Relaxed point defects in S2PBrZn4 (I-4)

Each is one defect in a periodic cell, named by the atoms that it adds and removes. Nearby atoms may have rearranged, and its site needn't be the most stable one. Unless it was free, the lattice is the bulk crystal's, which may come from another functional.

One Br vacancy (Br5P6S12Zn24, charge +1), relaxed in r2SCAN:
47
Lattice="2.7735 -8.3206 -5.5255 2.7735 8.3206 -5.5255 8.3206 -2.7735 5.5255" pbc="T T T"
S 5.522 -2.755 -8.287
Zn 4.318 -4.048 -6.757
Zn 6.749 -1.474 -6.76
Zn 4.345 1.535 -6.761
P 5.568 -5.534 -5.552
S 8.307 -2.753 -5.525
P 5.519 0.02 -5.519
P 5.564 5.53 -5.506
Zn 7.217 1.068 -4.471
Zn 3.863 4.487 -4.457
Zn 4.048 -6.751 -4.332
Zn 7.068 -4.346 -4.311
Zn 12.56 -4.319 -4.312
Zn 4.047 -1.238 -4.305
Zn 9.605 -1.203 -4.286
Br 5.555 -8.314 -2.768
S 2.788 -5.549 -2.775
S 8.322 -5.538 -2.77
Br 5.546 -2.779 -2.768
Br 11.094 -2.765 -2.764
S 2.765 -0.026 -2.767
S 8.308 0.002 -2.754
Zn 9.538 1.291 -1.254
Zn 9.556 -9.797 -1.236
Zn 7.137 -6.802 -1.226
Zn 3.974 -4.299 -1.218
Zn 9.523 -4.29 -1.21
Zn 1.549 -1.293 -1.211
Zn 7.096 -1.293 -1.227
Zn 3.84 1.092 -1.073
Zn 7.247 4.453 -1.066
P 8.323 -8.322 -0.004
S 11.095 -5.551 -0.007
S 5.557 -5.542 -0.005
P 8.321 -2.777 -0.002
S 5.546 -0.014 0.005
S 11.075 0 -0.007
P 8.297 2.755 -0.019
S 11.088 5.545 -0.004
Zn 9.847 -7.126 1.201
Zn 6.824 -3.983 1.222
Zn 4.281 -1.565 1.244
Zn 9.814 -1.57 1.226
Zn 6.787 1.573 1.217
Br 8.334 0.015 2.748
Br 8.33 -5.546 2.755
S 5.557 -2.768 2.763

One Br vacancy (Br5P6S12Zn24, charge -1), relaxed in r2SCAN:
47
Lattice="2.7735 -8.3206 -5.5255 2.7735 8.3206 -5.5255 8.3206 -2.7735 5.5255" pbc="T T T"
S 5.666 -2.853 -8.288
Zn 4.324 1.508 -6.764
Zn 4.379 -3.977 -6.704
Zn 6.738 -1.49 -6.736
P 5.652 -5.582 -5.704
S 8.322 -2.742 -5.499
P 5.52 0.014 -5.51
P 11.079 -0.007 -5.505
S 2.777 2.747 -5.507
S 2.782 8.298 -5.533
S 8.221 2.725 -5.436
P 5.51 5.389 -5.387
Zn 4.133 -6.746 -4.427
Zn 7.026 -4.364 -4.355
Zn 12.704 -4.438 -4.294
Zn 3.969 -1.183 -4.336
Zn 9.489 -1.094 -4.274
Zn 6.6 1.446 -4.034
Zn 4.443 3.778 -3.907
Br 5.551 -8.307 -2.78
S 2.824 -5.58 -2.817
S 8.254 -5.577 -2.763
Br 5.525 -2.81 -2.79
Br 11.075 -2.777 -2.78
S 8.186 0.101 -2.751
Br 11.102 2.768 -2.753
S 2.789 -0.004 -2.73
Zn 4.265 1.81 -1.915
Zn 9.474 -4.283 -1.257
Zn 9.544 -9.805 -1.23
Zn 7.046 -6.816 -1.155
Zn 3.977 -4.294 -1.212
Zn 7.084 -1.222 -1.176
Zn 9.523 1.24 -1.193
Zn 1.648 -1.33 -1.124
Zn 7.232 4.418 -1.099
S 5.483 0.089 -0.13
S 11.051 -5.546 -0.024
P 8.273 -2.791 -0.013
P 8.318 2.765 0.029
Zn 4.304 -1.543 1.075
Zn 9.834 -7.128 1.224
Zn 6.755 -4.008 1.19
Zn 9.856 -1.652 1.182
Zn 6.746 1.54 1.179
S 5.536 -2.737 2.746
Br 8.305 0.002 2.746

One Br vacancy (Br5P6S12Zn24, charge -2, atomic moments summing to 0.6 μB), relaxed in r2SCAN:
47
Lattice="2.7735 -8.3206 -5.5255 2.7735 8.3206 -5.5255 8.3206 -2.7735 5.5255" pbc="T T T"
S 5.537 -2.664 -8.219
Zn 4.37 1.537 -6.697
Zn 4.369 -3.916 -6.65
Zn 6.73 -1.43 -6.562
P 5.606 -5.523 -5.606
S 8.322 -2.782 -5.577
S 2.755 -2.708 -5.47
P 11.092 -0.024 -5.538
S 2.799 2.765 -5.462
S 8.322 2.751 -5.516
P 5.477 5.401 -5.366
P 5.609 0.17 -5.345
Zn 4.104 -6.769 -4.4
Zn 12.573 -4.385 -4.36
Zn 7.102 -4.306 -4.373
Zn 9.484 -1.193 -4.377
Zn 4.025 -1.086 -4.27
Zn 6.852 1.586 -3.873
Zn 4.242 4.02 -3.843
Br 5.54 -8.292 -2.774
S 2.81 -5.572 -2.8
S 8.325 -5.558 -2.783
Br 11.121 -2.76 -2.754
S 8.28 5.429 -2.783
Br 5.506 -2.781 -2.736
S 8.309 -0.009 -2.741
S 2.799 0.076 -2.676
Zn 4.031 2.152 -2.013
Zn 7.049 3.434 -2.004
Zn 9.525 -4.277 -1.253
Zn 9.454 -9.917 -1.24
Zn 7.098 -6.823 -1.227
Zn 3.962 -4.3 -1.169
Zn 1.66 -1.299 -1.112
Zn 7.094 -1.211 -1.145
Zn 9.508 1.166 -1.115
P 8.252 2.758 -0.069
P 8.329 -2.78 -0.023
S 5.488 -0.001 -0.034
S 11.09 5.524 -0.017
Zn 4.348 -1.637 1.126
Zn 9.818 -7.123 1.222
Zn 6.819 -3.982 1.174
Zn 9.851 -1.627 1.217
Zn 6.78 1.491 1.15
Br 8.359 -5.565 2.779
Br 8.314 -0.007 2.782

One S vacancy (Br6P6S11Zn24, charge +2), relaxed in r2SCAN:
47
Lattice="2.7735 -8.3206 -5.5255 2.7735 8.3206 -5.5255 8.3206 -2.7735 5.5255" pbc="T T T"
Br 8.348 0.001 -8.257
S 5.559 -2.821 -8.222
S 5.524 2.826 -8.211
Zn 4.338 -4.056 -6.654
Zn 6.747 -1.494 -6.707
Zn 4.351 1.502 -6.688
P 5.596 -5.583 -5.55
S 2.787 -2.763 -5.524
S 8.317 -2.758 -5.525
P 5.579 0.018 -5.512
P 11.102 0.014 -5.463
S 8.324 2.778 -5.499
P 5.481 5.547 -5.455
Zn 7.085 -4.331 -4.316
Zn 4.085 -1.207 -4.337
Zn 9.559 -1.214 -4.317
Zn 7.067 1.215 -4.28
Zn 3.979 4.283 -4.293
Zn 4.415 -6.409 -3.867
Zn 12.23 -4.698 -3.914
S 8.335 -5.565 -2.777
Br 5.532 -2.793 -2.766
Br 11.129 -2.766 -2.76
S 2.794 0.025 -2.817
S 8.338 0.002 -2.77
Br 5.542 2.791 -2.754
S 8.269 5.522 -2.826
Zn 9.166 -9.455 -1.638
Zn 1.881 -1.63 -1.633
Zn 7.127 -1.29 -1.276
Zn 7.147 -6.759 -1.16
Zn 9.523 -4.297 -1.223
Zn 4.016 1.214 -1.226
Zn 9.537 1.231 -1.216
Zn 7.078 4.321 -1.212
Zn 3.989 -4.257 -1.113
P 8.304 2.77 -0.078
P 8.318 -2.784 -0.042
S 5.561 -0.034 -0.036
S 11.076 -0.015 -0.005
Zn 4.27 -1.541 1.146
Zn 6.778 1.572 1.148
Zn 9.903 -7.116 1.185
Zn 6.825 -3.964 1.17
Zn 9.815 -1.595 1.156
Br 8.322 -5.551 2.73
Br 8.329 -0.005 2.746

One S vacancy (Br6P6S11Zn24, charge +1, atomic moments summing to 0.3 μB), relaxed in r2SCAN:
47
Lattice="2.7735 -8.3206 -5.5255 2.7735 8.3206 -5.5255 8.3206 -2.7735 5.5255" pbc="T T T"
Br 8.334 -0.002 -8.27
S 5.526 2.789 -8.251
S 5.558 -2.783 -8.248
Zn 4.321 -4.052 -6.721
Zn 6.756 -1.497 -6.709
Zn 4.345 1.507 -6.702
P 5.549 -5.571 -5.551
S 8.317 -2.781 -5.519
P 5.557 0.004 -5.505
P 11.121 -0.019 -5.489
S 2.77 2.779 -5.519
P 5.518 5.567 -5.478
Zn 7.052 -4.355 -4.306
Zn 4.048 -1.222 -4.325
Zn 9.581 -1.225 -4.311
Zn 7.066 1.212 -4.296
Zn 4.016 4.328 -4.288
Zn 4.156 -6.649 -4.144
Zn 12.469 -4.475 -4.142
S 8.334 -5.568 -2.777
Br 5.536 -2.784 -2.767
Br 11.122 -2.779 -2.756
S 2.77 0.012 -2.796
S 8.333 -0.004 -2.77
Br 5.544 2.783 -2.754
Zn 9.443 -9.722 -1.368
Zn 1.661 -1.364 -1.355
Zn 7.149 -6.81 -1.194
Zn 3.973 -4.263 -1.174
Zn 9.52 -4.298 -1.218
Zn 7.112 -1.271 -1.247
Zn 3.982 1.237 -1.227
Zn 9.534 1.245 -1.218
Zn 7.101 4.314 -1.233
P 8.329 2.791 -0.057
S 5.55 -5.552 -0.005
S 11.094 -5.555 -0.004
P 8.313 -2.78 -0.03
S 5.556 0.004 -0.024
Zn 9.857 -7.106 1.215
Zn 6.821 -3.985 1.183
Zn 9.819 -1.582 1.17
Zn 4.293 -1.53 1.189
Zn 6.825 1.575 1.178
S 5.543 -2.781 2.726
Br 8.325 -0.009 2.742
Br 8.328 -5.537 2.765

One P vacancy (Br6P5S12Zn24, charge +3), relaxed in r2SCAN:
47
Lattice="2.7735 -8.3206 -5.5255 2.7735 8.3206 -5.5255 8.3206 -2.7735 5.5255" pbc="T T T"
S 5.512 -2.789 -8.303
Br 8.262 0.021 -8.243
Zn 7.256 -1.947 -7.208
Zn 3.854 1.954 -7.234
Zn 4.361 -4.119 -6.761
P 5.567 -5.578 -5.529
S 8.346 -2.794 -5.465
Zn 4.016 -6.778 -4.386
Zn 12.642 -4.318 -4.371
Zn 4.012 4.371 -4.383
Zn 7.065 -4.41 -4.311
Zn 9.587 -1.159 -4.338
Zn 3.616 -1.694 -3.874
Zn 7.494 1.719 -3.834
S 2.818 -5.52 -2.799
S 8.319 -5.548 -2.756
Br 5.556 -2.731 -2.806
S 2.782 0.031 -2.76
Br 5.538 2.748 -2.798
S 8.306 5.545 -2.764
Br 11.142 -2.766 -2.737
S 8.325 -0.031 -2.737
Zn 9.535 -9.812 -1.261
Zn 7.162 -6.809 -1.209
Zn 3.933 -4.271 -1.168
Zn 9.48 -4.272 -1.227
Zn 1.528 -1.242 -1.214
Zn 7.08 -1.239 -1.158
Zn 4.011 1.212 -1.151
Zn 9.517 1.285 -1.169
Zn 7.196 4.3 -1.169
S 11.099 -5.557 -0.091
P 8.331 -8.336 -0.019
S 5.563 -5.514 -0.05
P 8.308 -2.771 -0.022
P 2.757 -2.734 -0.009
S 5.556 -0.001 0.048
S 11.068 -0.021 0.042
P 8.319 2.765 0.048
Zn 9.833 -7.112 1.143
Zn 6.829 -3.939 1.229
Zn 4.307 -1.586 1.198
Zn 9.766 -1.6 1.239
Zn 6.82 1.554 1.262
Br 8.332 -5.563 2.747
Br 8.343 -0.001 2.759
S 8.301 -2.76 5.493

One P vacancy (Br6P5S12Zn24, charge -3), relaxed in r2SCAN:
47
Lattice="2.7735 -8.3206 -5.5255 2.7735 8.3206 -5.5255 8.3206 -2.7735 5.5255" pbc="T T T"
S 5.578 -2.591 -8.19
S 5.499 2.666 -8.209
Zn 4.38 -3.914 -6.708
Zn 6.467 -1.402 -5.984
Zn 4.591 1.462 -5.958
P 5.514 -5.535 -5.535
S 8.344 -2.88 -5.462
P 11.059 -0.065 -5.497
Zn 4.195 -0.877 -5.13
Zn 6.866 0.901 -5.104
Zn 4.022 -6.723 -4.274
Zn 7.027 -4.377 -4.264
Zn 12.597 -4.34 -4.288
Zn 9.497 -1.231 -4.282
Zn 3.983 4.488 -4.224
Br 5.618 -8.29 -2.816
S 8.336 -5.604 -2.78
Br 11.068 -2.806 -2.799
S 2.894 -0.047 -2.814
S 8.206 0.041 -2.834
Br 5.582 -2.814 -2.729
Br 5.496 2.845 -2.729
Zn 9.538 -4.304 -1.252
Zn 7.151 -1.283 -1.269
Zn 1.661 -1.228 -1.254
Zn 9.44 1.206 -1.262
Zn 3.953 1.301 -1.265
Zn 9.523 -9.847 -1.214
Zn 7.141 -6.842 -1.212
Zn 3.987 -4.332 -1.228
Zn 7.072 4.243 -1.241
S 10.986 -5.637 -0.014
S 5.642 -5.501 -0.047
P 2.786 -2.786 -0.005
P 8.392 -2.749 -0.015
S 0.024 -0.007 -0.026
S 5.558 0.007 -0.03
P 8.34 2.778 -0.027
S 11.028 0.162 0.098
Zn 9.847 -7.238 1.248
Zn 6.856 -3.951 1.169
Zn 9.982 -1.613 1.181
Zn 4.275 -1.535 1.197
Zn 6.843 1.554 1.186
S 5.545 -2.786 2.744
Br 8.331 -5.541 2.764
Br 8.31 -0.023 2.753

One P vacancy (Br6P5S12Zn24, charge -1), relaxed in r2SCAN:
47
Lattice="2.7735 -8.3206 -5.5255 2.7735 8.3206 -5.5255 8.3206 -2.7735 5.5255" pbc="T T T"
S 5.61 -2.522 -8.099
S 5.456 2.528 -8.109
Zn 4.407 -3.924 -6.666
Zn 6.876 -1.144 -6.456
Zn 4.209 1.163 -6.36
P 5.513 -5.548 -5.498
S 8.325 -2.844 -5.523
P 11.101 -0.023 -5.512
P 5.545 5.545 -5.524
S 2.751 -2.795 -5.449
S 2.763 2.893 -5.411
Zn 3.78 -0.705 -4.876
Zn 7.308 0.687 -4.936
Zn 4 -6.752 -4.272
Zn 6.998 -4.315 -4.264
Zn 12.615 -4.349 -4.277
Zn 9.576 -1.263 -4.315
Zn 4.038 4.468 -4.158
Br 5.672 -8.293 -2.867
S 8.33 -5.554 -2.784
Br 11.036 -2.812 -2.828
Br 5.525 -2.729 -2.806
S 2.792 0.033 -2.788
S 8.292 -0.005 -2.81
Br 5.525 2.775 -2.802
S 8.322 5.525 -2.781
Zn 7.115 -1.315 -1.284
Zn 7.092 4.218 -1.255
Zn 9.524 -9.851 -1.221
Zn 7.157 -6.811 -1.233
Zn 3.908 -4.348 -1.215
Zn 9.517 -4.329 -1.199
Zn 1.622 -1.235 -1.233
Zn 9.518 1.234 -1.24
Zn 3.986 1.321 -1.245
S 5.552 -5.561 -0.043
P 8.349 -2.767 0.002
S 5.573 0.011 -0.047
P 8.358 2.767 -0.013
Zn 6.82 -3.991 1.188
Zn 4.332 -1.571 1.153
Zn 6.829 1.569 1.183
Zn 9.844 -7.237 1.34
Zn 9.803 -1.487 1.255
Br 8.354 -5.553 2.759
Br 8.317 0.055 2.793
S 8.324 -2.788 5.516

One P vacancy (Br6P5S12Zn24, charge +2, atomic moments summing to 0.5 μB), relaxed in r2SCAN:
47
Lattice="2.7735 -8.3206 -5.5255 2.7735 8.3206 -5.5255 8.3206 -2.7735 5.5255" pbc="T T T"
S 5.452 -2.707 -8.295
Br 8.268 0.099 -8.233
Zn 7.644 -2.34 -7.568
Zn 3.84 1.974 -7.213
Zn 4.41 -4.072 -6.778
P 5.565 -5.563 -5.531
P 11.095 -0.016 -5.529
S 8.29 -2.756 -5.359
Zn 4.062 -6.8 -4.353
Zn 12.586 -4.333 -4.4
Zn 7.082 -4.414 -4.302
Zn 9.588 -1.182 -4.316
Zn 3.995 4.449 -4.307
Zn 7.491 1.673 -3.877
Zn 3.583 -1.703 -3.818
Br 5.5 2.605 -2.884
S 2.819 -5.528 -2.792
Br 5.544 -2.731 -2.786
S 8.333 -5.562 -2.735
Br 11.168 -2.774 -2.699
S 8.348 -0.021 -2.72
S 2.751 0.057 -2.747
Zn 9.538 -9.8 -1.251
Zn 7.138 -6.839 -1.223
Zn 3.915 -4.269 -1.164
Zn 9.499 -4.283 -1.218
Zn 1.509 -1.223 -1.201
Zn 7.076 -1.228 -1.161
Zn 9.506 1.32 -1.16
Zn 7.064 4.376 -1.193
Zn 4.018 1.218 -1.142
S 11.108 -5.57 -0.058
S 11.067 -11.07 -0.014
S 5.574 -5.494 -0.048
P 8.316 -2.765 -0.035
P 2.748 -2.719 -0.008
P 8.242 2.813 -0.022
S 5.54 -0.019 0.069
S 11.063 0.032 0.058
Zn 9.839 -7.127 1.149
Zn 6.852 -3.932 1.235
Zn 9.771 -1.569 1.215
Zn 6.814 1.566 1.244
Zn 4.264 -1.584 1.268
Br 8.335 -5.561 2.753
S 5.572 -2.773 2.763
Br 8.339 0.006 2.758

One P vacancy (Br6P5S12Zn24, charge -4, atomic moments summing to 0.5 μB), relaxed in r2SCAN:
47
Lattice="2.7735 -8.3206 -5.5255 2.7735 8.3206 -5.5255 8.3206 -2.7735 5.5255" pbc="T T T"
S 5.612 -2.502 -8.281
S 5.474 2.644 -8.224
Zn 4.681 -3.428 -6.336
Zn 4.567 1.501 -5.949
Zn 6.422 -1.488 -5.836
P 5.492 -5.447 -5.544
P 11.019 -0.08 -5.503
S 8.318 -2.884 -5.428
Zn 4.1 -0.915 -5.266
Zn 6.856 0.901 -5.196
Zn 3.987 -6.67 -4.346
Zn 12.569 -4.327 -4.329
Zn 9.455 -1.209 -4.284
Zn 7.023 -4.411 -4.215
Zn 3.964 4.515 -4.245
Br 5.604 -8.256 -2.865
S 8.318 -5.664 -2.787
Br 11.017 -2.834 -2.841
S 8.19 0.035 -2.807
S 8.294 5.517 -2.786
S 2.945 -0.078 -2.703
Br 11.091 2.774 -2.749
Br 5.468 2.852 -2.732
Br 5.624 -2.851 -2.645
Zn 9.522 -9.775 -1.296
Zn 9.437 -4.339 -1.281
Zn 9.422 1.213 -1.252
Zn 7.1 -6.872 -1.227
Zn 3.926 -4.389 -1.179
Zn 7.176 -1.277 -1.205
Zn 1.659 -1.19 -1.198
Zn 3.923 1.347 -1.223
Zn 7.04 4.238 -1.245
S 10.876 -5.642 -0.019
S 5.627 -5.519 -0.031
P 2.79 -2.785 0.002
P 8.436 -2.754 0.013
S 5.556 0.024 -0.019
P 8.297 2.771 -0.024
S 11.046 0.2 0.072
Zn 10.513 -2.019 0.772
Zn 9.82 -7.266 1.236
Zn 6.892 -3.955 1.191
Zn 4.293 -1.53 1.183
Zn 6.907 1.469 1.259
Br 8.246 -0.072 2.739
S 8.305 -2.747 5.472

One Zn vacancy (Br6P6S12Zn23, charge -2), relaxed in r2SCAN:
47
Lattice="2.7735 -8.3206 -5.5255 2.7735 8.3206 -5.5255 8.3206 -2.7735 5.5255" pbc="T T T"
S 5.54 -2.753 -8.293
Zn 6.788 -1.441 -6.798
Zn 4.405 1.576 -6.765
Zn 4.486 -4.071 -6.662
S 8.329 -2.753 -5.551
S 2.786 -2.774 -5.53
P 5.536 0.002 -5.524
S 2.769 2.781 -5.516
P 5.39 -5.647 -5.337
Zn 7.053 -4.418 -4.468
Zn 12.663 -4.334 -4.417
Zn 4.032 -1.207 -4.3
Zn 9.616 -1.2 -4.336
Zn 7.065 1.205 -4.326
Zn 4.031 4.383 -4.319
Br 5.581 -8.328 -2.753
S 2.845 -5.592 -2.759
S 8.315 -5.542 -2.777
Br 11.083 -2.766 -2.768
Br 5.56 -2.736 -2.759
S 2.772 0.012 -2.756
S 8.321 -0.015 -2.768
Br 5.563 2.784 -2.785
Br 11.08 2.75 -2.781
Zn 7.098 -6.86 -1.261
Zn 9.547 -9.898 -1.163
Zn 3.902 -4.296 -1.238
Zn 9.53 -4.302 -1.216
Zn 7.085 -1.279 -1.216
Zn 1.523 -1.217 -1.174
Zn 9.522 1.266 -1.22
Zn 7.12 4.292 -1.237
Zn 3.866 1.34 -1.117
P 8.359 -8.309 -0.009
S 5.547 -5.548 -0.015
P 8.325 -2.777 -0.004
P 2.775 -2.746 -0.004
S 0.003 0.002 -0.004
S 5.534 0.007 -0.006
P 8.302 2.766 -0.006
Zn 9.952 -7.226 1.237
Zn 6.813 -3.997 1.209
Zn 9.824 -1.564 1.232
Zn 6.806 1.553 1.22
Zn 4.233 -1.518 1.257
S 5.546 -2.772 2.74
Br 8.32 0 2.747

One interstitial Br atom (Br7P6S12Zn24, charge +1), loosely relaxed in r2SCAN:
49
Lattice="2.7735 -8.3206 -5.5255 2.7735 8.3206 -5.5255 8.3206 -2.7735 5.5255" pbc="T T T"
S 5.555 -2.788 -8.312
Zn 4.16 -3.849 -6.78
Zn 6.773 -1.539 -6.782
Zn 4.384 1.509 -6.756
S 8.355 -2.776 -5.573
P 5.604 -0.012 -5.576
S 2.834 2.795 -5.553
P 5.23 -5.119 -5.156
Zn 4.037 -1.217 -4.466
Zn 7.218 1.151 -4.452
Zn 9.631 -1.217 -4.388
Zn 4.075 4.377 -4.362
Zn 4.011 -6.866 -4.267
Zn 12.609 -4.348 -4.313
Zn 7.048 -4.072 -4.131
Br 6.059 2.98 -3.215
S 2.656 -0.171 -2.896
Br 5.594 -8.319 -2.82
S 2.783 -5.53 -2.783
S 8.327 -5.489 -2.835
Br 11.143 -2.753 -2.807
S 8.387 -0.026 -2.818
Br 11.075 2.744 -2.793
Br 5.531 -2.599 -2.675
Zn 4.19 0.26 -1.383
Zn 7.201 -6.801 -1.295
Zn 9.506 -4.194 -1.307
Zn 1.478 -1.359 -1.266
Zn 9.559 1.238 -1.261
Zn 7.184 4.268 -1.268
Zn 9.613 -9.789 -1.236
Zn 3.991 -4.299 -1.207
Zn 7.259 -1.266 -1.239
Br 3.957 2.666 -1.218
P 8.358 -8.316 -0.059
S 5.654 -5.539 -0.134
S 10.957 -5.471 -0.028
P 8.381 -2.755 0.012
P 2.808 -2.728 -0.044
S 0.028 -0.02 -0.021
P 8.378 2.76 -0.05
S 5.709 -0.139 0.144
Zn 9.804 -7.113 1.214
Zn 6.835 -3.973 1.162
Zn 9.863 -1.47 1.171
Zn 6.827 1.674 1.164
Zn 4.317 -1.673 1.294
S 5.666 -2.767 2.78
Br 8.416 0.039 2.77

One interstitial Br atom (Br7P6S12Zn24, charge -1), loosely relaxed in r2SCAN:
49
Lattice="2.7735 -8.3206 -5.5255 2.7735 8.3206 -5.5255 8.3206 -2.7735 5.5255" pbc="T T T"
S 5.812 -2.336 -8.195
Zn 4.545 1.387 -7.029
Zn 4.637 -3.746 -6.707
Zn 7.008 -1.294 -6.598
P 5.459 5.533 -5.551
P 5.645 -5.463 -5.546
P 5.603 0.088 -5.491
S 8.381 -2.771 -5.431
P 10.982 0.004 -5.376
Zn 4.07 -6.711 -4.509
Zn 4.081 -1.203 -4.365
Zn 3.918 4.287 -4.376
Zn 12.687 -4.338 -4.284
Zn 7.046 1.349 -4.281
Zn 7.072 -4.311 -4.228
Zn 9.509 -1.176 -4.139
Br 1.899 3.253 -3.299
S 2.914 -5.516 -2.901
Br 5.656 -8.19 -2.791
Br 11.087 -2.837 -2.817
Br 5.54 -2.738 -2.766
S 2.772 -0.073 -2.846
Br 5.542 2.811 -2.757
S 8.302 -5.5 -2.712
S 8.186 0.05 -2.722
S 8.12 5.415 -2.736
Zn 1.519 -1.278 -1.297
Zn 3.905 1.302 -1.344
Zn 7.132 -6.786 -1.163
Zn 3.957 -4.255 -1.225
Zn 9.507 -4.245 -1.199
Zn 9.536 1.233 -1.246
Zn 9.212 -9.949 -1.09
Zn 7.043 -1.205 -1.143
Zn 7.098 4.153 -1.114
S 11.259 -0.127 -0.539
S 11.125 -5.532 -0.068
S 5.393 0.018 -0.063
S 5.552 -5.466 -0.001
P 8.306 -2.721 0.005
P 8.375 2.693 0.092
Zn 10.038 -1.589 0.945
Zn 9.88 -7.129 1.139
Zn 4.196 -1.582 1.218
Zn 6.715 1.546 1.225
Zn 6.799 -3.893 1.266
Br 8.297 -5.506 2.689
Br 7.39 -0.229 2.747
S 8.284 -2.747 5.442

One interstitial S atom (Br6P6S13Zn24, charge -2), loosely relaxed in r2SCAN:
49
Lattice="2.7735 -8.3206 -5.5255 2.7735 8.3206 -5.5255 8.3206 -2.7735 5.5255" pbc="T T T"
S 5.826 -2.263 -8.16
Zn 4.552 1.363 -7.08
Zn 4.665 -3.939 -6.986
Zn 6.943 -1.272 -6.52
S 2.853 -2.796 -5.651
P 5.648 -5.489 -5.581
P 5.408 5.485 -5.529
S 8.36 -2.742 -5.403
P 10.972 0.005 -5.35
P 5.564 0.146 -5.449
Zn 4.077 -6.727 -4.534
Zn 3.811 4.18 -4.493
Zn 4.023 -1.197 -4.405
Zn 12.693 -4.41 -4.265
Zn 7.054 -4.325 -4.246
Zn 7.022 1.39 -4.247
Zn 9.509 -1.169 -4.088
S 1.975 3.391 -3.504
S 2.929 -5.517 -2.927
Br 11.066 -2.883 -2.856
Br 5.658 -8.18 -2.778
Br 5.532 -2.745 -2.755
S 2.775 -0.073 -2.816
S 8.3 -5.489 -2.699
S 8.141 0.05 -2.711
Br 5.581 2.816 -2.699
S 8.142 5.456 -2.735
Zn 1.519 -1.289 -1.288
Zn 3.949 1.265 -1.319
Zn 7.131 -6.784 -1.153
Zn 3.941 -4.255 -1.23
Zn 9.534 -4.246 -1.161
Zn 9.507 1.22 -1.216
Zn 9.223 -9.923 -1.087
Zn 7.055 -1.246 -1.117
Zn 7.083 4.199 -1.102
S 11.205 -0.202 -0.705
S 5.55 -5.453 0.007
S 5.428 -0.02 0.006
P 8.365 -2.698 0.059
P 8.344 2.711 0.075
Zn 9.906 -7.111 1.098
Zn 9.98 -1.397 1.089
Zn 4.15 -1.608 1.223
Zn 6.816 -3.873 1.258
Zn 6.772 1.516 1.283
Br 8.293 -5.501 2.681
Br 7.57 -0.151 2.905
S 8.271 -2.77 5.454

One interstitial S atom (Br6P6S13Zn24, charge -1, atomic moments summing to 0.7 μB), loosely relaxed in r2SCAN:
49
Lattice="2.7735 -8.3206 -5.5255 2.7735 8.3206 -5.5255 8.3206 -2.7735 5.5255" pbc="T T T"
S 5.782 -2.383 -8.234
Zn 4.564 1.429 -6.989
Zn 4.574 -3.961 -6.925
Zn 6.983 -1.322 -6.641
P 5.631 -5.505 -5.589
S 2.85 -2.78 -5.635
S 8.369 -2.756 -5.452
P 5.609 0.068 -5.505
P 5.43 5.485 -5.502
P 10.978 0.008 -5.391
Zn 4.068 -6.723 -4.499
Zn 4.08 -1.229 -4.391
Zn 7.039 -4.303 -4.277
Zn 12.633 -4.339 -4.296
Zn 7.05 1.329 -4.284
Zn 3.8 4.287 -4.333
Zn 9.505 -1.172 -4.149
S 2.91 -5.506 -2.908
Br 5.643 -8.189 -2.793
Br 11.101 -2.796 -2.796
Br 5.545 -2.75 -2.757
S 2.814 -0.108 -2.807
Br 5.517 2.793 -2.769
S 8.197 5.479 -2.762
S 8.282 -5.462 -2.731
S 8.2 0.053 -2.713
Br 10.352 -8.283 -2.492
Zn 1.546 -1.31 -1.267
Zn 3.953 1.238 -1.294
Zn 7.133 -6.768 -1.181
Zn 3.947 -4.252 -1.218
Zn 9.531 -4.258 -1.18
Zn 7.084 -1.244 -1.15
Zn 9.523 1.249 -1.211
Zn 7.072 4.208 -1.181
Zn 9.253 -9.955 -1.081
S 11.261 -0.092 -0.486
S 5.549 -5.475 -0.003
P 8.356 -2.72 0.036
S 5.466 -0.026 0.005
P 8.321 2.746 0.043
Zn 9.899 -7.112 1.1
Zn 9.967 -1.528 1.138
Zn 6.826 -3.913 1.234
Zn 4.178 -1.599 1.213
Zn 6.737 1.566 1.236
S 10.06 0.531 2.021
Br 8.31 -5.524 2.693
S 8.286 -2.766 5.453

One interstitial P atom (Br6P7S12Zn24, charge +1), loosely relaxed in r2SCAN:
49
Lattice="2.7735 -8.3206 -5.5255 2.7735 8.3206 -5.5255 8.3206 -2.7735 5.5255" pbc="T T T"
S 5.517 0.009 -10.96
S 5.542 -2.785 -8.18
Br 8.306 -0.015 -8.221
S 5.439 2.787 -8.232
Zn 4.182 1.516 -6.753
Zn 4.354 -4.105 -6.68
Zn 6.744 -1.5 -6.673
S 8.314 -2.956 -5.62
P 5.359 -0.022 -5.586
S 2.794 -2.792 -5.541
P 11.052 0.001 -5.479
S 8.262 2.822 -5.53
P 5.53 -5.608 -5.448
P 5.578 5.512 -5.43
S 2.746 2.771 -5.137
Zn 9.532 -1.389 -4.505
Zn 6.86 1.277 -4.525
Zn 3.999 -6.744 -4.204
Zn 6.972 -4.331 -4.237
Zn 12.678 -4.279 -4.151
Zn 4.06 -1.301 -4.205
Zn 9.48 -6.739 -4.069
Zn 4.14 4.401 -4.094
S 8.013 -0.225 -3.208
Br 10.995 -2.739 -2.778
Br 5.532 -2.796 -2.731
Zn 9.756 1.142 -2.737
Br 5.605 2.687 -2.681
S 8.337 5.482 -2.68
S 8.228 -5.492 -2.643
S 2.844 -0.093 -2.599
Zn 3.959 -4.218 -1.282
Zn 9.503 -9.836 -1.154
Zn 7.05 -6.813 -1.155
Zn 7.199 4.09 -1.211
Zn 9.523 -4.279 -1.146
Zn 4.023 1.222 -1.081
Zn 1.616 -1.223 -0.989
Zn 7.608 -0.757 -0.897
P 9.32 0.921 -0.519
P 8.357 -2.708 0.005
S 5.612 0.021 0.137
P 8.371 2.703 0.299
Zn 9.891 -7.135 1.147
Zn 6.738 -3.845 1.11
Zn 4.335 -1.592 1.282
Zn 9.809 -1.762 1.472
Br 8.486 -5.326 2.56
Br 8.282 -0.045 2.906
